Orthorhombic RuAg6IrPd from first principles

This crystal was derived from RuPt8 (I4/mmm; itself a constructed crystal) by replacing 25% of the Pt by Pd in an ordered pattern, then replacing Pt by Ag, then replacing 50% of the Pd by Ir in an ordered pattern.

PBEsol: plane-wave DFT (VASP), gave the structure
SevenNet-l3i5: machine-learned potential, relaxed for itself
TM: meta-GGA DFT (VASP), at the PBEsol geometry

Computing times, on virtual CPUs of a shared Intel Xeon server
Method | k-points | One run
PBEsol (VASP) | 8×8×8 | not given
TM (VASP) | 8×8×8 | not given
SevenNet-l3i5 | n/a | under 1 s on 1 CPU
PBEsol+DMFT (w2dynamics) | 10×10×10 | 12 min on 16 CPUs
One run is the wall time to compute the 9-atom cell from scratch, at fixed geometry with those k-points, plus any analysis of its bands, orbitals and charges, which differs between methods. DMFT's k-points and times are for primitive cells, which can have fewer atoms, and one run covers its bands and all the iterations of its loop.

TM is Tao and Mo's meta-GGA, which comes from an expansion of the density matrix. The density of states is a broadened average over interpolated bands, and can be 20% or more from the value at the Fermi level itself. Bulk RuAg6IrPd was computed with parallel spins. At its relaxed geometry under PBEsol, one antiparallel start ends about 30 meV per magnetic atom higher, and no other order was tried.

data_RuAg6IrPd
_symmetry_space_group_name_H-M 'Imm2'
_symmetry_Int_Tables_number 44
_cell_length_a 4.083
_cell_length_b 8.464
_cell_length_c 8.23
_cell_angle_alpha 90
_cell_angle_beta 90
_cell_angle_gamma 90
loop_
_atom_site_label
_atom_site_fract_x
_atom_site_fract_y
_atom_site_fract_z
Ru1 0 0 0.9852
Ag1 0 0.3368 0.664
Ag2 0 0.3303 0.3333
Ir1 0 0 0.682
Pd1 0 0 0.3331
Ag3 0 0.3371 0.0026

Property | PBEsol | SevenNet-l3i5 | TM
Formation energy (eV/atom) | 0.346 | 0.325 | n/a
Spin moment per atom (μB) | 0.26 | n/a | 0.27
Volume per atom (Å³) | 15.80 | 17.24 | n/a
Bulk modulus (GPa) | n/a | 118 | n/a
Density of states within 0.4 eV of E_F (states/eV per atom) | 0.75 | n/a | 0.67

It has no band gap in PBEsol, and the states at the Fermi level are mainly Ru d and Ir d. Dynamical mean-field theory (PBEsol+DMFT in w2dynamics; U = 5.1 eV and J = 0.7 eV on Pd d; U = 4.7 eV and J = 0.62 eV on Ru d) describes the paramagnet at 600 K. Such results depend on U and J. The paramagnet is a metal whose quasiparticles are damped, so its mass enhancement is rough. It has a mass enhancement of 1.8 and unscreened d moments of up to 1.3 μB.

At 0 K, SevenNet-l3i5 finds no imaginary vibration in a supercell of 72 atoms. In PBEsol it is unstable against its elements.